Relaxed structures: P6322 Ni3N(10-11) on P63/mmc MoSe2(0001)

3 cells of Ni3N(10-11) on 8 of MoSe2(0001), with [01-1-1] along [5-4-10]; the film is strained by −1.0% and −3.4% in the plane and +2.4% along its normal. The learned potential PET-MAD placed the film on the substrate, for up to three pairs of terminations. DFT then relaxed up to 6 Å on each side of the interface, with the rest of the substrate held and the rest of the film rigid, and the same atoms of each slab alone.

The strained slab of P6322 Ni3N(10-11) alone (24 N and 72 Ni atoms), relaxed in r2SCAN+rVV10:
96
Lattice="-1.655 8.5995 0 -8.2749 -2.8665 0 0 0 24" pbc="T T F"
Ni -4.601 1.044 6.499
Ni -2.395 4.866 6.499
Ni -8.463 5.822 6.499
Ni -0.449 1.526 6.989
Ni -6.517 2.481 6.989
Ni -4.311 6.303 6.989
Ni -4.919 -1.611 7.392
Ni -2.713 2.211 7.392
Ni -8.781 3.166 7.392
Ni -6.713 0.196 7.743
Ni -4.506 4.019 7.743
Ni -2.3 7.84 7.743
N -4.891 0.082 7.938
N -2.684 3.903 7.938
N -8.753 4.859 7.938
Ni -3.06 -0.065 8.236
Ni -0.853 3.757 8.236
Ni -6.921 4.713 8.236
N -8.139 -0.636 8.51
N -5.933 3.186 8.51
N -3.726 7.008 8.51
Ni -7.045 -2.093 8.869
Ni -4.839 1.729 8.869
Ni -2.632 5.551 8.869
Ni -1.302 1.351 9.321
Ni -7.37 2.306 9.321
Ni -5.163 6.128 9.321
Ni -5.199 -0.615 9.775
Ni -2.992 3.207 9.775
Ni -9.061 4.163 9.774
Ni -7.664 -0.074 10.257
Ni -5.457 3.748 10.257
Ni -3.25 7.57 10.257
Ni -3.332 0.883 10.729
Ni -1.126 4.705 10.73
Ni -7.194 5.66 10.729
N -1.524 0.638 11.024
N -7.593 1.594 11.024
N -5.386 5.416 11.024
Ni -7.979 -2.372 11.261
Ni -5.772 1.45 11.261
Ni -3.566 5.272 11.261
N -4.733 -0.05 11.483
N -2.526 3.772 11.483
N -8.595 4.728 11.483
Ni -1.434 2.322 11.767
Ni -7.502 3.278 11.767
Ni -5.295 7.1 11.767
Ni -6.156 -0.939 12.245
Ni -3.95 2.883 12.245
Ni -1.743 6.705 12.245
Ni -1.796 -0.063 12.724
Ni -7.864 0.892 12.724
Ni -5.658 4.714 12.724
Ni -4.238 0.501 13.218
Ni -2.031 4.323 13.218
Ni -8.1 5.279 13.218
Ni -8.198 -1.419 13.672
Ni -5.992 2.403 13.672
Ni -3.785 6.225 13.672
N -6.393 -1.639 13.963
N -4.186 2.184 13.963
N -1.98 6.006 13.963
Ni -2.364 2.029 14.188
Ni -8.432 2.984 14.188
Ni -6.225 6.806 14.188
N -1.321 0.528 14.442
N -7.389 1.484 14.442
N -5.183 5.306 14.442
Ni -6.282 0.037 14.725
Ni -4.075 3.859 14.725
Ni -1.869 7.681 14.725
Ni -2.745 -0.395 15.161
Ni -8.813 0.561 15.161
Ni -6.607 4.383 15.161
Ni -4.468 1.483 15.683
Ni -2.261 5.305 15.683
Ni -8.329 6.261 15.683
Ni -0.851 1.089 16.156
Ni -6.919 2.044 16.156
Ni -4.713 5.866 16.156
Ni -4.77 -0.839 16.638
Ni -2.563 2.983 16.638
Ni -8.632 3.939 16.638
N -0.756 2.754 16.936
N -6.824 3.709 16.936
N -4.618 7.532 16.936
Ni -7.256 -0.323 17.093
Ni -5.049 3.5 17.093
Ni -2.842 7.322 17.093
N -6.16 -1.681 17.354
N -3.953 2.141 17.354
N -1.747 5.963 17.354
Ni -2.992 0.652 17.455
Ni -9.06 1.607 17.455
Ni -6.853 5.429 17.455

The interface (32 Mo, 24 N, 72 Ni and 64 Se atoms), relaxed in r2SCAN+rVV10:
192
Lattice="-1.655 8.5995 0 -8.2749 -2.8665 0 0 0 50.4" pbc="T T F"
Se -6.615 -1.911 7.304
Se -8.27 0.955 7.304
Se -4.96 0.955 7.304
Se -1.65 0.955 7.304
Se -6.615 3.822 7.304
Se -3.305 3.822 7.304
Se -4.96 6.688 7.304
Se -1.65 6.688 7.304
Mo -8.272 -0.956 8.959
Mo -4.962 -0.956 8.959
Mo -6.617 1.91 8.959
Mo -3.307 1.91 8.959
Mo -8.272 4.777 8.959
Mo -4.962 4.777 8.959
Mo -1.652 4.777 8.959
Mo -3.307 7.643 8.959
Se -6.617 -1.912 10.608
Se -8.273 0.954 10.608
Se -4.963 0.954 10.608
Se -1.653 0.954 10.608
Se -6.617 3.821 10.608
Se -3.308 3.821 10.608
Se -4.963 6.687 10.608
Se -1.653 6.687 10.608
Se -8.275 -0.956 13.893
Se -4.965 -0.956 13.893
Se -6.62 1.911 13.893
Se -3.31 1.911 13.893
Se -8.275 4.777 13.893
Se -4.965 4.777 13.893
Se -1.655 4.778 13.893
Se -3.31 7.644 13.893
Mo -6.62 -1.911 15.552
Mo -8.275 0.956 15.552
Mo -4.965 0.956 15.552
Mo -1.655 0.956 15.552
Mo -6.62 3.822 15.552
Mo -3.31 3.822 15.552
Mo -4.965 6.689 15.552
Mo -1.655 6.689 15.552
Se -8.275 -0.956 17.211
Se -4.965 -0.956 17.211
Se -6.62 1.911 17.211
Se -3.31 1.911 17.211
Se -8.275 4.777 17.211
Se -4.965 4.777 17.211
Se -1.655 4.778 17.211
Se -3.31 7.644 17.211
Se -6.62 -1.911 20.456
Se -8.275 0.956 20.456
Se -4.965 0.956 20.456
Se -1.655 0.956 20.456
Se -6.62 3.822 20.456
Se -3.31 3.822 20.456
Se -4.965 6.689 20.456
Se -1.655 6.689 20.456
Mo -8.275 -0.956 22.115
Mo -4.965 -0.956 22.115
Mo -6.62 1.911 22.115
Mo -3.31 1.911 22.115
Mo -8.275 4.777 22.115
Mo -4.965 4.777 22.115
Mo -1.655 4.778 22.115
Mo -3.31 7.644 22.115
Se -6.62 -1.911 23.774
Se -8.275 0.956 23.774
Se -4.965 0.956 23.774
Se -1.655 0.956 23.774
Se -6.62 3.822 23.774
Se -3.31 3.822 23.774
Se -4.965 6.689 23.774
Se -1.655 6.689 23.774
Se -3.296 1.909 26.947
Se -8.249 -0.942 26.996
Se -4.982 -0.948 26.964
Se -6.635 1.905 26.964
Se -8.301 4.803 27.004
Se -4.982 4.782 26.962
Se -1.641 4.796 26.994
Se -3.285 7.658 27.004
Mo -8.273 0.956 28.645
Mo -4.958 0.962 28.611
Mo -1.645 1 28.631
Mo -6.654 3.812 28.608
Mo -3.307 3.809 28.604
Mo -4.992 6.716 28.612
Mo -6.603 -1.885 28.673
Mo -1.64 6.688 28.683
Se -4.988 4.767 30.201
Se -4.92 -0.904 30.318
Se -6.591 1.912 30.302
Se -3.315 1.907 30.284
Se -1.69 4.736 30.325
Se -3.334 7.667 30.255
Se -8.239 -0.945 30.366
Se -8.234 4.792 30.362
Ni -7.696 0.774 32.149
Ni -1.626 -0.21 32.339
Ni -5.388 4.707 32.353
Ni -7.77 5.284 32.628
Ni -3.917 0.531 32.683
Ni -1.713 4.39 32.663
Ni -7.861 -1.45 33.109
Ni -5.653 2.405 33.122
Ni -3.435 6.201 33.238
N -6.072 -1.69 33.354
N -3.878 2.161 33.386
N -1.647 6.011 33.406
Ni -2.071 2.073 33.578
Ni -8.118 3.021 33.576
Ni -5.922 6.853 33.613
N -7.114 1.484 33.727
N -1.038 0.559 33.831
N -4.876 5.338 33.924
Ni -6.001 0.02 33.987
Ni -3.763 3.833 34.094
Ni -1.554 7.685 34.072
Ni -8.521 0.591 34.57
Ni -6.329 4.419 34.629
Ni -2.468 -0.344 34.653
Ni -4.195 1.478 35.079
Ni -1.939 5.296 35.086
Ni -8.03 6.267 35.065
Ni -6.634 2.024 35.532
Ni -0.547 1.087 35.571
Ni -4.413 5.847 35.643
Ni -4.509 -0.824 36.036
Ni -2.292 2.986 36.034
Ni -8.369 3.952 36.039
N -8.754 -0.102 36.308
N -6.564 3.69 36.319
N -4.352 7.546 36.341
Ni -6.938 -0.249 36.531
Ni -2.522 7.394 36.548
Ni -4.744 3.556 36.558
N -5.901 -1.746 36.792
N -3.694 2.072 36.795
N -1.484 5.897 36.804
Ni -2.595 0.623 37.083
Ni -8.658 1.571 37.062
Ni -6.475 5.383 37.073
Ni -5.12 1.181 37.542
Ni -2.902 4.997 37.546
Ni -8.977 5.966 37.544
Ni -0.755 2.059 38.035
Ni -6.824 3.015 38.035
Ni -4.617 6.837 38.035
Ni -5.41 -1.2 38.515
Ni -3.203 2.622 38.515
Ni -9.271 3.577 38.515
Ni -1.093 -0.257 38.982
Ni -7.161 0.699 38.982
Ni -4.954 4.521 38.982
N -5.349 0.486 39.269
N -3.142 4.309 39.269
N -9.21 5.264 39.269
Ni -3.529 0.333 39.514
Ni -1.323 4.155 39.514
Ni -7.391 5.11 39.514
N -8.568 -0.226 39.738
N -6.361 3.596 39.738
N -4.154 7.418 39.738
Ni -7.452 -1.664 40.042
Ni -5.245 2.158 40.042
Ni -3.039 5.98 40.042
Ni -1.722 1.728 40.474
Ni -7.791 2.684 40.474
Ni -5.584 6.506 40.474
Ni -5.614 -0.224 40.951
Ni -3.407 3.598 40.951
Ni -9.475 4.553 40.951
Ni -2.053 -0.603 41.461
Ni -8.121 0.353 41.461
Ni -5.915 4.175 41.461
Ni -3.753 1.249 42.042
Ni -1.547 5.071 42.042
Ni -7.615 6.027 42.042
N -1.932 1.059 42.222
N -8 2.015 42.222
N -5.793 5.837 42.222
Ni -8.422 -2.003 42.46
Ni -6.216 1.819 42.46
Ni -4.009 5.641 42.46
Ni -4.085 -1.081 42.826
N -5.167 0.37 42.789
Ni -1.878 2.741 42.826
Ni -7.947 3.696 42.826
N -2.96 4.192 42.789
N -9.028 5.148 42.789
Ni -6.654 -0.527 43.12
Ni -4.447 3.295 43.12
Ni -2.241 7.117 43.12

The strained slab of P6322 Ni3N(10-11) alone (24 N and 72 Ni atoms), relaxed in r2SCAN+rVV10:
96
Lattice="-1.655 8.5995 0 -8.2749 -2.8665 0 0 0 24" pbc="T T F"
Ni -1.698 -0.185 6.588
Ni -7.767 0.77 6.588
Ni -5.562 4.592 6.588
Ni -3.893 0.504 7.08
Ni -1.687 4.326 7.079
Ni -7.756 5.282 7.079
Ni -7.848 -1.44 7.424
Ni -5.642 2.381 7.424
Ni -3.435 6.204 7.424
N -6.07 -1.654 7.614
N -3.863 2.168 7.613
N -1.657 5.99 7.614
Ni -2.052 2.068 7.818
Ni -8.12 3.024 7.818
Ni -5.913 6.846 7.818
N -1.027 0.541 8.041
N -7.095 1.496 8.041
N -4.889 5.318 8.04
Ni -5.987 0.025 8.315
Ni -3.78 3.847 8.314
Ni -1.573 7.669 8.315
Ni -2.455 -0.352 8.919
Ni -8.523 0.604 8.919
Ni -6.316 4.426 8.919
Ni -4.173 1.507 9.366
Ni -1.966 5.329 9.366
Ni -8.035 6.284 9.366
Ni -0.567 1.076 9.841
Ni -6.635 2.032 9.84
Ni -4.428 5.853 9.84
Ni -4.503 -0.827 10.299
Ni -2.297 2.996 10.299
Ni -8.365 3.951 10.299
N -8.763 -0.119 10.602
N -6.557 3.703 10.602
N -4.35 7.524 10.602
Ni -6.939 -0.25 10.819
Ni -4.733 3.572 10.819
Ni -2.526 7.394 10.819
N -5.899 -1.745 11.071
N -3.692 2.077 11.071
N -1.485 5.899 11.071
Ni -2.607 0.612 11.351
Ni -8.675 1.568 11.352
Ni -6.468 5.39 11.351
Ni -5.114 1.18 11.821
Ni -2.907 5.002 11.821
Ni -8.976 5.957 11.821
Ni -0.758 2.058 12.311
Ni -6.826 3.013 12.311
Ni -4.619 6.835 12.311
Ni -5.412 -1.202 12.791
Ni -3.205 2.62 12.791
Ni -9.274 3.576 12.791
Ni -1.095 -0.259 13.258
Ni -7.163 0.697 13.258
Ni -4.957 4.519 13.258
N -5.351 0.485 13.544
N -3.145 4.307 13.544
N -9.213 5.262 13.544
Ni -3.532 0.331 13.79
Ni -1.325 4.153 13.79
Ni -7.393 5.109 13.79
N -8.57 -0.228 14.014
N -6.363 3.594 14.014
N -4.157 7.416 14.014
Ni -7.455 -1.666 14.317
Ni -5.248 2.156 14.317
Ni -3.041 5.978 14.317
Ni -1.725 1.726 14.749
Ni -7.793 2.682 14.749
Ni -5.587 6.504 14.749
Ni -5.616 -0.226 15.226
Ni -3.409 3.596 15.226
Ni -9.478 4.551 15.226
Ni -2.056 -0.605 15.736
Ni -8.124 0.351 15.736
Ni -5.917 4.173 15.736
Ni -3.756 1.248 16.317
Ni -1.549 5.07 16.317
Ni -7.618 6.025 16.317
N -1.934 1.057 16.497
N -8.002 2.013 16.497
N -5.796 5.835 16.497
Ni -8.425 -2.005 16.735
Ni -6.218 1.817 16.735
Ni -4.012 5.639 16.735
Ni -4.088 -1.083 17.101
N -5.169 0.368 17.064
Ni -1.881 2.739 17.101
Ni -7.949 3.694 17.101
N -2.963 4.19 17.064
N -9.031 5.146 17.064
Ni -6.656 -0.529 17.395
Ni -4.45 3.293 17.395
Ni -2.243 7.115 17.395

The interface (32 Mo, 24 N, 72 Ni and 64 Se atoms), relaxed in r2SCAN+rVV10:
192
Lattice="-1.655 8.5995 0 -8.2749 -2.8665 0 0 0 50.4" pbc="T T F"
Se -6.615 -1.911 7.16
Se -8.27 0.955 7.16
Se -4.96 0.955 7.16
Se -1.65 0.955 7.16
Se -6.615 3.822 7.16
Se -3.305 3.822 7.16
Se -4.96 6.688 7.16
Se -1.65 6.688 7.16
Mo -8.272 -0.956 8.815
Mo -4.962 -0.956 8.815
Mo -6.617 1.91 8.815
Mo -3.307 1.91 8.815
Mo -8.272 4.777 8.815
Mo -4.962 4.777 8.815
Mo -1.652 4.777 8.815
Mo -3.307 7.643 8.815
Se -6.617 -1.912 10.464
Se -8.273 0.954 10.464
Se -4.963 0.954 10.464
Se -1.653 0.954 10.464
Se -6.617 3.821 10.464
Se -3.308 3.821 10.464
Se -4.963 6.687 10.464
Se -1.653 6.687 10.464
Se -8.275 -0.956 13.749
Se -4.965 -0.956 13.749
Se -6.62 1.911 13.749
Se -3.31 1.911 13.749
Se -8.275 4.777 13.749
Se -4.965 4.777 13.749
Se -1.655 4.778 13.749
Se -3.31 7.644 13.749
Mo -6.62 -1.911 15.408
Mo -8.275 0.956 15.408
Mo -4.965 0.956 15.408
Mo -1.655 0.956 15.408
Mo -6.62 3.822 15.408
Mo -3.31 3.822 15.408
Mo -4.965 6.689 15.408
Mo -1.655 6.689 15.408
Se -8.275 -0.956 17.067
Se -4.965 -0.956 17.067
Se -6.62 1.911 17.067
Se -3.31 1.911 17.067
Se -8.275 4.777 17.067
Se -4.965 4.777 17.067
Se -1.655 4.778 17.067
Se -3.31 7.644 17.067
Se -6.62 -1.911 20.312
Se -8.275 0.956 20.312
Se -4.965 0.956 20.312
Se -1.655 0.956 20.312
Se -6.62 3.822 20.312
Se -3.31 3.822 20.312
Se -4.965 6.689 20.312
Se -1.655 6.689 20.312
Mo -8.275 -0.956 21.971
Mo -4.965 -0.956 21.971
Mo -6.62 1.911 21.971
Mo -3.31 1.911 21.971
Mo -8.275 4.777 21.971
Mo -4.965 4.777 21.971
Mo -1.655 4.778 21.971
Mo -3.31 7.644 21.971
Se -6.62 -1.911 23.63
Se -8.275 0.956 23.63
Se -4.965 0.956 23.63
Se -1.655 0.956 23.63
Se -6.62 3.822 23.63
Se -3.31 3.822 23.63
Se -4.965 6.689 23.63
Se -1.655 6.689 23.63
Se -1.636 4.742 26.84
Se -4.975 4.769 26.842
Se -3.315 7.637 26.84
Se -8.264 -0.986 26.872
Se -4.987 -0.952 26.89
Se -6.612 1.892 26.876
Se -3.309 1.891 26.863
Se -8.271 4.766 26.873
Mo -8.267 0.917 28.525
Mo -1.651 0.942 28.522
Mo -4.957 0.965 28.543
Mo -6.61 3.804 28.522
Mo -3.311 3.817 28.485
Mo -4.964 6.681 28.499
Mo -1.673 6.655 28.488
Mo -6.636 -1.931 28.555
Se -1.648 4.731 30.148
Se -8.299 -1.01 30.226
Se -4.944 -0.958 30.188
Se -6.626 1.895 30.199
Se -3.264 1.945 30.207
Se -8.299 4.708 30.154
Se -4.941 4.8 30.17
Se -3.311 7.616 30.161
Ni -2.666 3.534 32.222
Ni -4.868 -0.343 32.376
Ni -8.701 4.511 32.386
Ni -6.664 1.598 32.585
Ni -4.467 5.364 32.607
Ni -0.549 0.687 32.654
N -4.867 1.351 32.914
N -2.678 5.19 32.919
N -7.034 -2.401 32.96
Ni -3.034 1.242 33.07
Ni -9.138 2.19 33.134
Ni -6.888 6.021 33.202
N -1.962 -0.214 33.343
N -8.061 0.732 33.354
N -5.867 4.522 33.382
Ni -2.573 6.889 33.543
Ni -6.983 -0.725 33.625
Ni -4.782 3.046 33.565
Ni -3.329 -1.153 34.108
Ni -1.185 2.691 34.095
Ni -7.237 3.61 34.118
Ni -5.115 0.704 34.615
Ni -2.947 4.509 34.605
Ni -8.998 5.469 34.63
Ni -1.501 0.31 35.064
Ni -7.566 1.263 35.065
Ni -5.361 5.075 35.081
Ni -3.233 2.202 35.538
Ni -9.304 3.163 35.548
Ni -5.43 -1.602 35.569
N -1.426 1.983 35.828
N -7.494 2.933 35.846
N -5.272 6.76 35.834
Ni -7.879 -1.023 36.062
Ni -5.668 2.793 36.064
Ni -3.452 6.621 36.061
N -4.627 1.299 36.321
N -2.425 5.12 36.313
N -8.491 6.082 36.322
Ni -3.531 -0.163 36.59
Ni -1.329 3.66 36.578
Ni -7.398 4.615 36.587
Ni -6.055 0.408 37.064
Ni -3.845 4.226 37.06
Ni -1.641 8.05 37.065
Ni -1.694 1.286 37.548
Ni -7.763 2.241 37.548
Ni -5.556 6.063 37.548
Ni -6.346 -1.984 38.041
Ni -4.14 1.838 38.041
Ni -1.933 5.66 38.041
Ni -8.097 -0.078 38.49
Ni -5.89 3.744 38.49
Ni -3.683 7.566 38.49
N -6.289 -0.294 38.781
N -4.082 3.528 38.781
N -1.875 7.35 38.781
Ni -4.468 -0.444 39.025
Ni -2.262 3.378 39.025
Ni -8.33 4.334 39.025
N -1.232 1.863 39.25
N -7.3 2.819 39.25
N -5.094 6.641 39.25
Ni -0.115 0.421 39.555
Ni -6.184 1.376 39.555
Ni -3.977 5.199 39.555
Ni -2.658 0.964 40.002
Ni -8.726 1.92 40.002
Ni -6.52 5.742 40.002
Ni -6.539 -0.987 40.49
Ni -4.332 2.835 40.49
Ni -2.125 6.657 40.49
Ni -0.754 2.424 40.935
Ni -6.823 3.379 40.935
Ni -4.616 7.201 40.935
Ni -4.711 0.529 41.53
Ni -2.505 4.351 41.53
Ni -8.573 5.306 41.53
N -2.876 0.297 41.775
N -8.944 1.252 41.775
N -6.738 5.074 41.775
Ni -1.05 0.159 42.029
Ni -7.118 1.115 42.029
Ni -4.912 4.937 42.029
N -6.107 -0.39 42.267
N -3.9 3.432 42.267
N -1.694 7.254 42.267
Ni -2.837 1.978 42.449
Ni -8.905 2.933 42.449
Ni -6.698 6.755 42.449
Ni -7.562 -1.259 42.755
Ni -5.355 2.563 42.755
Ni -3.148 6.385 42.755
Ni -3.166 -0.639 43.248
Ni -0.959 3.183 43.248
Ni -7.027 4.139 43.248

The strained slab of P6322 Ni3N(10-11) alone (24 N and 72 Ni atoms), relaxed in r2SCAN+rVV10:
96
Lattice="-1.655 8.5995 0 -8.2749 -2.8665 0 0 0 24" pbc="T T F"
Ni -4.856 -0.322 6.582
Ni -2.649 3.5 6.582
Ni -8.717 4.456 6.582
Ni -0.556 0.646 6.882
Ni -6.624 1.601 6.882
Ni -4.417 5.423 6.882
N -7.037 -2.435 6.973
N -4.831 1.387 6.973
N -2.624 5.209 6.973
Ni -3.042 1.229 7.29
Ni -9.111 2.184 7.289
Ni -6.904 6.006 7.289
N -1.98 -0.234 7.483
N -8.048 0.721 7.483
N -5.841 4.543 7.483
Ni -6.978 -0.756 7.676
Ni -4.772 3.066 7.676
Ni -2.565 6.888 7.676
Ni -3.355 -1.154 8.259
Ni -1.149 2.668 8.259
Ni -7.217 3.624 8.259
Ni -5.13 0.721 8.772
Ni -2.923 4.543 8.772
Ni -8.992 5.499 8.772
Ni -1.513 0.297 9.236
Ni -7.581 1.252 9.236
Ni -5.374 5.074 9.236
Ni -5.439 -1.595 9.688
Ni -3.232 2.228 9.688
Ni -9.3 3.183 9.688
N -1.426 1.975 9.984
N -7.494 2.931 9.984
N -5.288 6.753 9.984
Ni -7.874 -1.017 10.2
Ni -5.668 2.805 10.2
Ni -3.461 6.627 10.2
N -4.629 1.309 10.452
N -2.423 5.131 10.452
N -8.491 6.087 10.452
Ni -3.544 -0.161 10.724
Ni -1.337 3.661 10.724
Ni -7.406 4.617 10.724
Ni -6.051 0.412 11.212
Ni -3.844 4.234 11.212
Ni -1.637 8.056 11.212
Ni -1.698 1.289 11.692
Ni -7.766 2.244 11.692
Ni -5.559 6.066 11.692
Ni -6.35 -1.981 12.185
Ni -4.143 1.841 12.185
Ni -1.937 5.663 12.185
Ni -8.1 -0.075 12.634
Ni -5.893 3.747 12.634
Ni -3.687 7.569 12.634
N -6.292 -0.291 12.925
N -4.085 3.531 12.925
N -1.879 7.353 12.925
Ni -4.472 -0.441 13.169
Ni -2.265 3.381 13.169
Ni -8.333 4.337 13.169
N -1.236 1.866 13.394
N -7.304 2.822 13.394
N -5.097 6.644 13.394
Ni -0.119 0.424 13.698
Ni -6.187 1.379 13.698
Ni -3.98 5.202 13.698
Ni -2.661 0.967 14.146
Ni -8.73 1.923 14.146
Ni -6.523 5.745 14.146
Ni -6.542 -0.984 14.634
Ni -4.335 2.838 14.634
Ni -2.129 6.66 14.634
Ni -0.758 2.427 15.079
Ni -6.826 3.382 15.079
Ni -4.62 7.204 15.079
Ni -4.715 0.532 15.674
Ni -2.508 4.354 15.674
Ni -8.576 5.309 15.674
N -2.88 0.3 15.919
N -8.948 1.255 15.919
N -6.741 5.077 15.919
Ni -1.054 0.162 16.173
Ni -7.122 1.118 16.173
Ni -4.915 4.94 16.173
N -6.11 -0.387 16.41
N -3.904 3.435 16.41
N -1.697 7.257 16.41
Ni -2.84 1.981 16.593
Ni -8.908 2.936 16.593
Ni -6.702 6.758 16.593
Ni -7.565 -1.256 16.899
Ni -5.358 2.566 16.899
Ni -3.152 6.388 16.899
Ni -3.169 -0.636 17.391
Ni -0.962 3.186 17.391
Ni -7.031 4.142 17.391
